Relaxed structures: P-3m1 MgO2H2(0001) on P-62m CaAgAs(10-10)

7 cells of MgO2H2(0001) on 2 of CaAgAs(10-10), with [1-540] along [1-213]; the film is strained by +3.3% and +0.4% in the plane and −0.5% along its normal. The learned potential PET-MAD placed the film on the substrate, for up to three pairs of terminations. DFT then relaxed up to 6 Å on each side of the interface, with the rest of the substrate held and the rest of the film rigid, and the same atoms of each slab alone.

The interface (24 Ag, 24 As, 24 Ca, 56 H, 28 Mg and 56 O atoms), relaxed in r2SCAN+rVV10:
212
Lattice="4.2642 7.1804 0 -4.2642 7.1804 0 0 0 56" pbc="T T F"
Ca -0.002 1.94 6.711
Ca -0.002 9.12 6.711
As -2.134 7.3 7.101
As 2.13 7.3 7.101
Ag -2.136 4.766 7.84
Ag 2.128 4.766 7.84
As -0.002 3.612 9.13
Ca -0.002 6.623 9.134
As -0.002 10.793 9.13
Ca -0.002 13.804 9.134
Ag -2.133 9.016 9.207
Ag 2.131 9.016 9.207
Ag -2.132 4.492 10.75
Ag 2.132 4.492 10.75
As -2.133 7.19 11.27
As 2.131 7.19 11.27
Ca 0 2.104 11.738
Ca 0 9.285 11.738
Ca 0 5.695 12.809
Ca 0 12.875 12.809
As -2.132 3.59 13.31
As 2.132 3.59 13.31
Ag -2.132 8.076 13.831
Ag 2.132 8.076 13.831
As 0 0 15.383
Ca 0 2.971 15.383
Ag -2.132 5.388 15.383
Ag 2.132 5.388 15.383
As 0 7.18 15.383
Ca 0 10.152 15.383
Ag -2.132 8.076 16.934
Ag 2.132 8.076 16.934
As -2.132 3.59 17.455
As 2.132 3.59 17.455
Ca 0 5.695 17.956
Ca 0 12.875 17.956
Ca 0 2.104 19.028
Ca 0 9.285 19.028
As -2.132 7.18 19.528
As 2.132 7.18 19.528
Ag -2.132 4.486 20.049
Ag 2.132 4.486 20.049
As 0 3.59 21.601
Ca 0 6.562 21.601
Ag -2.132 8.979 21.601
Ag 2.132 8.979 21.601
As 0 10.771 21.601
Ca 0 13.742 21.601
Ag -2.132 4.486 23.153
Ag 2.132 4.486 23.153
As -2.132 7.18 23.674
As 2.132 7.18 23.674
Ca 0 2.104 24.174
Ca 0 9.285 24.174
Ca -0.002 5.684 25.252
Ca 0.005 12.863 25.253
As -2.131 10.765 25.713
As 2.135 10.762 25.717
Ag -2.13 8.056 26.224
Ag 2.134 8.052 26.215
Ca -0.001 2.998 27.84
Ag -2.121 5.387 27.798
Ag 2.129 5.409 27.761
Ca 0.008 10.173 27.829
As -0.007 7.144 27.891
As 0.015 14.326 27.883
Ag -2.128 8.265 29.144
Ag 2.132 8.259 29.111
As 2.144 3.651 29.749
As -2.135 3.618 29.794
Ca 0.003 12.704 30.431
Ca 0.054 5.551 30.506
H -0.239 7.975 31.549
H 2.859 8.77 31.616
H -1.151 4.005 31.741
H 2.256 4.771 31.677
H -2.797 7.147 31.742
H -2.618 9.675 31.698
H 0.62 10.437 31.686
O -0.173 7.388 32.319
O -3.194 6.513 32.364
O -0.74 4.425 32.55
O 2.329 5.38 32.468
O 2.864 8.549 32.561
O 0.409 10.557 32.633
O -2.62 9.483 32.655
Mg 1.653 7.136 33.416
Mg -1.435 6.095 33.533
Mg 0.38 1.005 33.572
Mg 1.02 4.013 33.63
Mg -0.818 9.187 33.599
Mg 2.227 10.2 33.653
Mg -0.231 12.205 33.655
O 0.418 5.803 34.498
O 3.455 6.778 34.535
O -2.656 4.779 34.603
O -2.015 7.779 34.585
O 0.999 8.785 34.589
O -0.225 2.688 34.682
O -1.429 10.886 34.686
H 0.454 5.896 35.456
H 3.368 6.801 35.493
H -2.02 7.716 35.545
H 1.008 8.669 35.544
H -0.179 2.692 35.643
H -2.621 4.854 35.563
H -1.373 10.853 35.646
H -0.796 4.416 36.177
H 2.214 5.367 36.178
H -3.342 6.482 36.181
H -0.272 7.497 36.18
H 2.839 8.554 36.178
H -2.634 9.506 36.177
H 0.458 10.517 36.179
O -0.817 4.392 37.138
O 2.228 5.418 37.138
O -3.254 6.444 37.138
O -0.208 7.469 37.138
O 2.838 8.495 37.138
O -2.645 9.521 37.138
O 0.401 10.547 37.138
Mg 0.399 0.975 38.164
Mg 1.008 4.052 38.164
Mg -1.428 6.104 38.164
Mg 1.618 7.13 38.164
Mg -0.819 9.181 38.164
Mg 2.227 10.207 38.164
Mg -0.21 12.258 38.164
O -0.212 2.686 39.188
O -2.649 4.738 39.188
O 0.397 5.763 39.188
O 3.443 6.789 39.188
O -2.04 7.815 39.188
O 1.006 8.841 39.188
O -1.43 10.892 39.188
H -0.205 2.679 40.153
H -2.641 4.73 40.153
H 0.404 5.756 40.153
H 3.45 6.782 40.153
H -2.032 7.808 40.153
H 1.014 8.833 40.153
H -1.423 10.885 40.153
H -0.825 4.397 40.725
H 2.221 5.423 40.725
H -3.261 6.449 40.725
H -0.216 7.475 40.725
H 2.83 8.501 40.725
H -2.652 9.526 40.725
H 0.394 10.552 40.725
O -0.817 4.392 41.691
O 2.228 5.418 41.691
O -3.254 6.444 41.691
O -0.208 7.469 41.691
O 2.838 8.495 41.691
O -2.645 9.521 41.691
O 0.401 10.547 41.691
Mg 0.399 0.975 42.716
Mg 1.008 4.052 42.716
Mg -1.428 6.104 42.716
Mg 1.618 7.13 42.716
Mg -0.819 9.181 42.716
Mg 2.227 10.207 42.716
Mg -0.21 12.258 42.716
O -0.212 2.686 43.74
O -2.649 4.738 43.74
O 0.397 5.763 43.74
O 3.443 6.789 43.74
O -2.04 7.815 43.74
O 1.006 8.841 43.74
O -1.43 10.892 43.74
H -0.205 2.679 44.705
H -2.641 4.73 44.705
H 0.404 5.756 44.705
H 3.45 6.782 44.705
H -2.032 7.808 44.705
H 1.014 8.833 44.705
H -1.423 10.885 44.705
H -0.828 4.399 45.33
H 2.218 5.424 45.33
H -3.265 6.45 45.33
H -0.219 7.476 45.33
H 2.827 8.502 45.33
H -2.656 9.527 45.33
H 0.39 10.553 45.33
O -0.813 4.389 46.29
O 2.233 5.415 46.29
O -3.25 6.441 46.29
O -0.204 7.467 46.29
O 2.842 8.493 46.29
O -2.641 9.518 46.29
O 0.405 10.544 46.29
Mg 0.398 0.974 47.323
Mg 1.008 4.052 47.323
Mg -1.429 6.103 47.323
Mg 1.617 7.129 47.323
Mg -0.82 9.181 47.323
Mg 2.226 10.206 47.323
Mg -0.211 12.258 47.323
O -0.217 2.688 48.331
O -2.653 4.74 48.331
O 0.393 5.766 48.331
O 3.438 6.792 48.331
O -2.044 7.817 48.331
O 1.002 8.843 48.331
O -1.435 10.895 48.331
H -0.198 2.67 49.286
H -2.635 4.721 49.286
H 0.411 5.747 49.286
H 3.457 6.773 49.286
H -2.026 7.799 49.286
H 1.02 8.825 49.286
H -1.416 10.876 49.286

The strained slab of P-3m1 MgO2H2(0001) alone (56 H, 28 Mg and 56 O atoms), relaxed in r2SCAN+rVV10:
140
Lattice="4.2642 7.1804 0 -4.2642 7.1804 0 0 0 30.72" pbc="T T F"
H -0.811 4.393 6.512
H 2.235 5.419 6.512
H -3.248 6.445 6.512
H -0.202 7.47 6.512
H 2.844 8.496 6.512
H -2.639 9.522 6.512
H 0.407 10.548 6.512
O -0.799 4.385 7.468
O 2.247 5.411 7.468
O -3.236 6.437 7.468
O -0.19 7.462 7.468
O 2.856 8.488 7.468
O -2.627 9.514 7.468
O 0.419 10.54 7.468
Mg 0.413 0.971 8.486
Mg 1.022 4.048 8.486
Mg -1.414 6.099 8.486
Mg 1.632 7.125 8.486
Mg -0.805 9.177 8.486
Mg 2.241 10.203 8.486
Mg -0.196 12.254 8.486
O -0.2 2.683 9.515
O -2.636 4.735 9.515
O 0.409 5.761 9.515
O 3.455 6.787 9.515
O -2.027 7.812 9.515
O 1.019 8.838 9.515
O -1.418 10.889 9.515
H -0.19 2.676 10.476
H -2.627 4.728 10.476
H 0.419 5.753 10.476
H 3.465 6.779 10.476
H -2.018 7.805 10.476
H 1.028 8.831 10.476
H -1.409 10.882 10.476
H -0.815 4.395 11.098
H 2.231 5.421 11.098
H -3.252 6.447 11.098
H -0.206 7.473 11.098
H 2.84 8.498 11.098
H -2.643 9.524 11.098
H 0.403 10.55 11.098
O -0.806 4.39 12.059
O 2.24 5.415 12.059
O -3.243 6.441 12.059
O -0.197 7.467 12.059
O 2.849 8.493 12.059
O -2.634 9.518 12.059
O 0.412 10.544 12.059
Mg 0.41 0.973 13.085
Mg 1.02 4.05 13.085
Mg -1.417 6.101 13.085
Mg 1.629 7.127 13.085
Mg -0.808 9.179 13.085
Mg 2.238 10.204 13.085
Mg -0.199 12.256 13.085
O -0.201 2.684 14.108
O -2.638 4.735 14.108
O 0.408 5.761 14.108
O 3.454 6.787 14.108
O -2.028 7.812 14.108
O 1.017 8.838 14.108
O -1.419 10.89 14.108
H -0.193 2.676 15.074
H -2.63 4.728 15.074
H 0.416 5.754 15.074
H 3.462 6.779 15.074
H -2.021 7.805 15.074
H 1.025 8.831 15.074
H -1.412 10.883 15.074
H -0.814 4.395 15.646
H 2.232 5.421 15.646
H -3.25 6.447 15.646
H -0.204 7.472 15.646
H 2.841 8.498 15.646
H -2.641 9.524 15.646
H 0.405 10.55 15.646
O -0.806 4.39 16.611
O 2.24 5.415 16.611
O -3.243 6.441 16.611
O -0.197 7.467 16.611
O 2.849 8.493 16.611
O -2.634 9.518 16.611
O 0.412 10.544 16.611
Mg 0.41 0.973 17.637
Mg 1.02 4.05 17.637
Mg -1.417 6.101 17.637
Mg 1.629 7.127 17.637
Mg -0.808 9.179 17.637
Mg 2.238 10.204 17.637
Mg -0.199 12.256 17.637
O -0.201 2.684 18.66
O -2.638 4.735 18.66
O 0.408 5.761 18.66
O 3.454 6.787 18.66
O -2.028 7.812 18.66
O 1.017 8.838 18.66
O -1.419 10.89 18.66
H -0.193 2.676 19.626
H -2.63 4.728 19.626
H 0.416 5.754 19.626
H 3.462 6.779 19.626
H -2.021 7.805 19.626
H 1.025 8.831 19.626
H -1.412 10.883 19.626
H -0.817 4.396 20.251
H 2.229 5.422 20.251
H -3.254 6.448 20.251
H -0.208 7.473 20.251
H 2.838 8.499 20.251
H -2.644 9.525 20.251
H 0.401 10.551 20.251
O -0.802 4.387 21.211
O 2.244 5.413 21.211
O -3.239 6.439 21.211
O -0.193 7.464 21.211
O 2.853 8.49 21.211
O -2.63 9.516 21.211
O 0.416 10.542 21.211
Mg 0.409 0.972 22.244
Mg 1.019 4.049 22.244
Mg -1.418 6.101 22.244
Mg 1.628 7.127 22.244
Mg -0.809 9.178 22.244
Mg 2.237 10.204 22.244
Mg -0.2 12.255 22.244
O -0.205 2.686 23.252
O -2.642 4.738 23.252
O 0.404 5.763 23.252
O 3.45 6.789 23.252
O -2.033 7.815 23.252
O 1.013 8.841 23.252
O -1.424 10.892 23.252
H -0.187 2.668 24.207
H -2.623 4.719 24.207
H 0.422 5.745 24.207
H 3.468 6.771 24.207
H -2.014 7.796 24.207
H 1.032 8.822 24.207
H -1.405 10.874 24.207

The interface (24 Ag, 24 As, 24 Ca, 56 H, 28 Mg and 56 O atoms), relaxed in r2SCAN+rVV10:
212
Lattice="4.2642 7.1804 0 -4.2642 7.1804 0 0 0 56" pbc="T T F"
Ag -2.136 8.409 6.889
Ag 2.128 8.409 6.889
As -2.13 3.754 7.118
As 2.134 3.754 7.118
Ca 0.002 5.638 7.485
Ca 0.002 12.818 7.485
Ca -0.003 2.271 8.715
Ca -0.003 9.451 8.715
As -2.133 7.157 9.16
As 2.131 7.157 9.16
Ag -2.136 4.495 9.713
Ag 2.128 4.495 9.713
Ca -0.001 6.577 11.218
Ag -2.131 8.998 11.239
Ag 2.133 8.998 11.239
Ca -0.001 13.757 11.218
As 0 3.614 11.294
As 0 10.794 11.294
Ag -2.132 4.486 12.768
Ag 2.132 4.486 12.768
As -2.132 7.18 13.289
As 2.132 7.18 13.289
Ca 0 2.104 13.79
Ca 0 9.285 13.79
Ca 0 5.695 14.862
Ca 0 12.875 14.862
As -2.132 3.59 15.362
As 2.132 3.59 15.362
Ag -2.132 8.076 15.883
Ag 2.132 8.076 15.883
As 0 0 17.435
Ca 0 2.971 17.435
Ag -2.132 5.388 17.435
Ag 2.132 5.388 17.435
As 0 7.18 17.435
Ca 0 10.152 17.435
Ag -2.132 8.076 18.987
Ag 2.132 8.076 18.987
As -2.132 3.59 19.508
As 2.132 3.59 19.508
Ca 0 5.695 20.008
Ca 0 12.875 20.008
Ca 0 2.104 21.08
Ca 0 9.285 21.08
As -2.132 7.18 21.581
As 2.132 7.18 21.581
Ag -2.132 4.486 22.102
Ag 2.132 4.486 22.102
As 0 3.59 23.654
Ca 0 6.562 23.654
Ag -2.132 8.979 23.654
Ag 2.132 8.979 23.654
As 0 10.771 23.654
Ca 0 13.742 23.654
Ag -2.132 4.486 25.205
Ag 2.132 4.486 25.205
As -2.13 7.187 25.674
As 2.126 7.186 25.667
Ca 0 2.083 26.28
Ca -0.008 9.275 26.253
Ca -0.006 5.662 27.209
Ca -0.005 12.853 27.192
As -2.114 10.74 27.904
As 2.126 10.756 27.889
Ag -2.124 8.146 28.244
Ag 2.09 8.145 28.208
Ag 2.153 5.623 29.477
Ag -2.2 5.656 29.473
As -0.049 0.127 29.589
As 0.01 7.204 29.653
Ca -0.032 3.059 30.091
Ca 0.069 10.152 30.115
H 0.067 12.438 31.408
H 1.725 4.288 31.484
H -0.911 6 31.493
H 1.834 6.826 31.535
H -0.412 8.243 31.55
H -3.585 7.673 31.569
H 2.599 8.959 31.564
O -1.537 2.593 32.083
O 0.125 11.777 32.128
O 1.349 3.711 32.175
O -1.067 5.75 32.425
O -0.421 8.829 32.354
O 1.957 6.777 32.499
O -3.494 7.758 32.545
Mg -2.313 4.364 33.207
Mg -1.116 10.506 33.317
Mg 0.13 2.264 33.41
Mg 0.707 5.402 33.421
Mg 3.766 6.434 33.461
Mg -1.717 7.426 33.466
Mg 1.295 8.424 33.503
O -0.507 3.972 34.327
O 0.749 10.219 34.295
O 2.561 5.008 34.397
O -2.95 5.992 34.434
O -2.305 9.206 34.422
O 0.087 7.09 34.529
O 3.125 8.159 34.493
H 0.782 10.355 35.248
H -0.626 3.931 35.281
H 2.538 4.911 35.354
H -2.896 5.853 35.384
H -2.286 9.288 35.38
H 0.113 7.11 35.491
H 3.208 8.154 35.452
H 1.207 3.698 36.008
H -1.088 5.753 36.001
H 1.949 6.742 36.001
H -3.482 7.725 36.004
H -0.498 8.834 36.001
H 2.49 9.758 36.004
H 0.028 11.942 36.006
O 1.318 3.67 36.962
O -1.118 5.721 36.962
O 1.927 6.747 36.962
O -3.555 7.773 36.962
O -0.509 8.799 36.962
O 2.537 9.825 36.962
O 0.1 11.876 36.962
Mg 0.098 2.304 37.988
Mg -2.338 4.356 37.988
Mg 0.707 5.382 37.988
Mg 3.753 6.407 37.988
Mg -1.729 7.433 37.988
Mg 1.317 8.459 37.988
Mg -1.12 10.511 37.988
O -0.513 4.015 39.011
O 2.533 5.041 39.011
O -2.95 6.067 39.011
O 0.096 7.093 39.011
O 3.142 8.118 39.011
O -2.341 9.144 39.011
O 0.705 10.17 39.011
H -0.506 4.008 39.977
H 2.54 5.034 39.977
H -2.942 6.06 39.977
H 0.103 7.085 39.977
H 3.149 8.111 39.977
H -2.333 9.137 39.977
H 0.713 10.163 39.977
H 1.311 3.675 40.549
H -1.126 5.727 40.549
H 1.92 6.753 40.549
H -3.562 7.778 40.549
H -0.517 8.804 40.549
H 2.529 9.83 40.549
H 0.092 11.881 40.549
O 1.318 3.67 41.514
O -1.118 5.721 41.514
O 1.927 6.747 41.514
O -3.555 7.773 41.514
O -0.509 8.799 41.514
O 2.537 9.825 41.514
O 0.1 11.876 41.514
Mg 0.098 2.304 42.54
Mg -2.338 4.356 42.54
Mg 0.707 5.382 42.54
Mg 3.753 6.407 42.54
Mg -1.729 7.433 42.54
Mg 1.317 8.459 42.54
Mg -1.12 10.511 42.54
O -0.513 4.015 43.563
O 2.533 5.041 43.563
O -2.95 6.067 43.563
O 0.096 7.093 43.563
O 3.142 8.118 43.563
O -2.341 9.144 43.563
O 0.705 10.17 43.563
H -0.506 4.008 44.529
H 2.54 5.034 44.529
H -2.942 6.06 44.529
H 0.103 7.085 44.529
H 3.149 8.111 44.529
H -2.333 9.137 44.529
H 0.713 10.163 44.529
H 1.308 3.676 45.154
H -1.129 5.728 45.154
H 1.917 6.754 45.154
H -3.566 7.779 45.154
H -0.52 8.805 45.154
H 2.526 9.831 45.154
H 0.089 11.882 45.154
O 1.322 3.667 46.114
O -1.114 5.719 46.114
O 1.931 6.745 46.114
O -3.551 7.77 46.114
O -0.505 8.796 46.114
O 2.541 9.822 46.114
O 0.104 11.873 46.114
Mg 0.097 2.304 47.147
Mg -2.339 4.355 47.147
Mg 0.706 5.381 47.147
Mg 3.752 6.407 47.147
Mg -1.73 7.433 47.147
Mg 1.316 8.458 47.147
Mg -1.121 10.51 47.147
O -0.518 4.018 48.155
O 2.528 5.044 48.155
O -2.954 6.069 48.155
O 0.092 7.095 48.155
O 3.137 8.121 48.155
O -2.345 9.147 48.155
O 0.701 10.172 48.155
H -0.499 3.999 49.11
H 2.547 5.025 49.11
H -2.936 6.051 49.11
H 0.11 7.077 49.11
H 3.156 8.102 49.11
H -2.327 9.128 49.11
H 0.719 10.154 49.11

The interface (24 Ag, 24 As, 24 Ca, 56 H, 28 Mg and 56 O atoms), relaxed in r2SCAN+rVV10:
212
Lattice="4.2642 7.1804 0 -4.2642 7.1804 0 0 0 56" pbc="T T F"
As 0.001 0.005 6.86
Ca -0.001 2.899 6.948
As 0.001 7.186 6.86
Ca -0.001 10.079 6.948
Ag -2.132 5.588 7.116
Ag 2.132 5.588 7.116
Ag -2.137 8.082 8.409
Ag 2.127 8.082 8.409
As -2.132 10.751 8.862
As 2.132 10.751 8.862
Ca -0.001 5.732 9.461
Ca -0.001 12.912 9.461
Ca -0.001 2.072 10.504
Ca -0.001 9.253 10.504
As -2.133 7.178 11.026
As 2.131 7.178 11.026
Ag -2.132 4.486 11.513
Ag 2.132 4.486 11.513
As 0 3.59 13.065
Ca 0 6.562 13.065
Ag -2.132 8.979 13.065
Ag 2.132 8.979 13.065
As 0 10.771 13.065
Ca 0 13.742 13.065
Ag -2.132 4.486 14.617
Ag 2.132 4.486 14.617
As -2.132 7.18 15.138
As 2.132 7.18 15.138
Ca 0 2.104 15.639
Ca 0 9.285 15.639
Ca 0 5.695 16.71
Ca 0 12.875 16.71
As -2.132 3.59 17.211
As 2.132 3.59 17.211
Ag -2.132 8.076 17.732
Ag 2.132 8.076 17.732
As 0 0 19.284
Ca 0 2.971 19.284
Ag -2.132 5.388 19.284
Ag 2.132 5.388 19.284
As 0 7.18 19.284
Ca 0 10.152 19.284
Ag -2.132 8.076 20.835
Ag 2.132 8.076 20.835
As -2.132 3.59 21.356
As 2.132 3.59 21.356
Ca 0 5.695 21.857
Ca 0 12.875 21.857
Ca 0 2.104 22.929
Ca 0 9.285 22.929
As -2.132 7.18 23.429
As 2.132 7.18 23.429
Ag -2.132 4.486 23.95
Ag 2.132 4.486 23.95
As 0.009 3.614 25.447
As 0.009 10.779 25.42
Ca -0.001 6.58 25.496
Ag -2.125 8.979 25.469
Ag 2.144 8.982 25.457
Ca 0.014 13.735 25.547
Ag -2.149 4.545 27.008
Ag 2.189 4.546 27.005
As 2.134 7.164 27.527
As -2.124 7.162 27.599
Ca 0.038 2.214 27.969
Ca 0.032 9.479 27.99
Ca 0.025 5.652 29.11
As -2.032 3.636 29.507
As 2.215 3.776 29.54
Ag 2.156 8.23 29.82
Ag -2.128 8.392 29.841
Ca 0.224 12.791 30.156
H -1.45 4.894 31.498
H 1.715 5.974 31.48
H -0.579 8.665 31.486
H 0.198 0.765 31.577
H 1.037 3.245 31.588
H 2.377 9.67 31.608
H -0.513 10.975 31.556
O -3.827 7.141 32.062
O -0.172 11.454 32.334
O -1.376 5.234 32.41
O 1.641 6.269 32.398
O -0.749 8.42 32.406
O 2.322 9.377 32.536
O 1.005 3.175 32.557
Mg -1.998 6.981 33.264
Mg 3.427 5.947 33.396
Mg 1.043 8.019 33.397
Mg 0.406 4.93 33.464
Mg -1.427 10.062 33.52
Mg 1.636 11.095 33.469
Mg -0.218 1.948 33.617
O -3.271 5.667 34.35
O -0.2 6.674 34.413
O -2.643 8.621 34.441
O 2.255 4.607 34.51
O 2.875 7.652 34.452
O 0.407 9.737 34.502
O -0.821 3.624 34.601
H -3.271 5.751 35.308
H -0.279 6.718 35.37
H 2.805 7.542 35.406
H -2.565 8.456 35.386
H 2.299 4.632 35.471
H 0.497 9.755 35.46
H -0.773 3.678 35.56
H -1.449 5.311 36.05
H -0.178 11.456 36.049
H 1.059 3.203 36.05
H 1.524 6.282 36.055
H -3.938 7.391 36.054
H -0.752 8.456 36.054
H 2.296 9.406 36.05
O 1.023 3.244 37.011
O -1.414 5.296 37.011
O 1.632 6.322 37.011
O -3.851 7.348 37.011
O -0.805 8.373 37.011
O 2.241 9.399 37.011
O -0.196 11.451 37.011
Mg -0.197 1.879 38.036
Mg 0.412 4.956 38.036
Mg 3.458 5.982 38.036
Mg -2.025 7.008 38.036
Mg 1.021 8.034 38.036
Mg -1.416 10.085 38.036
Mg 1.63 11.111 38.036
O -0.809 3.59 39.06
O 2.237 4.616 39.06
O -3.245 5.642 39.06
O -0.2 6.667 39.06
O 2.846 7.693 39.06
O -2.636 8.719 39.06
O 0.41 9.745 39.06
H -0.801 3.583 40.025
H 2.245 4.609 40.025
H -3.238 5.634 40.025
H -0.192 6.66 40.025
H 2.854 7.686 40.025
H -2.629 8.712 40.025
H 0.417 9.737 40.025
H 1.015 3.25 40.597
H -1.421 5.301 40.597
H 1.625 6.327 40.597
H -3.858 7.353 40.597
H -0.812 8.379 40.597
H 2.234 9.405 40.597
H -0.203 11.456 40.597
O 1.023 3.244 41.563
O -1.414 5.296 41.563
O 1.632 6.322 41.563
O -3.851 7.348 41.563
O -0.805 8.373 41.563
O 2.241 9.399 41.563
O -0.196 11.451 41.563
Mg -0.197 1.879 42.589
Mg 0.412 4.956 42.589
Mg 3.458 5.982 42.589
Mg -2.025 7.008 42.589
Mg 1.021 8.034 42.589
Mg -1.416 10.085 42.589
Mg 1.63 11.111 42.589
O -0.809 3.59 43.612
O 2.237 4.616 43.612
O -3.245 5.642 43.612
O -0.2 6.667 43.612
O 2.846 7.693 43.612
O -2.636 8.719 43.612
O 0.41 9.745 43.612
H -0.801 3.583 44.577
H 2.245 4.609 44.577
H -3.238 5.634 44.577
H -0.192 6.66 44.577
H 2.854 7.686 44.577
H -2.629 8.712 44.577
H 0.417 9.737 44.577
H 1.012 3.251 45.202
H -1.425 5.303 45.202
H 1.621 6.328 45.202
H -3.861 7.354 45.202
H -0.816 8.38 45.202
H 2.23 9.405 45.202
H -0.206 11.457 45.202
O 1.027 3.242 46.162
O -1.41 5.293 46.162
O 1.636 6.319 46.162
O -3.847 7.345 46.162
O -0.801 8.371 46.162
O 2.245 9.397 46.162
O -0.192 11.448 46.162
Mg -0.198 1.878 47.196
Mg 0.411 4.956 47.196
Mg 3.457 5.981 47.196
Mg -2.026 7.007 47.196
Mg 1.02 8.033 47.196
Mg -1.417 10.085 47.196
Mg 1.629 11.11 47.196
O -0.813 3.592 48.203
O 2.233 4.618 48.203
O -3.25 5.644 48.203
O -0.204 6.67 48.203
O 2.842 7.696 48.203
O -2.641 8.721 48.203
O 0.405 9.747 48.203
H -0.795 3.574 49.159
H 2.251 4.6 49.159
H -3.231 5.626 49.159
H -0.185 6.651 49.159
H 2.86 7.677 49.159
H -2.622 8.703 49.159
H 0.424 9.729 49.159
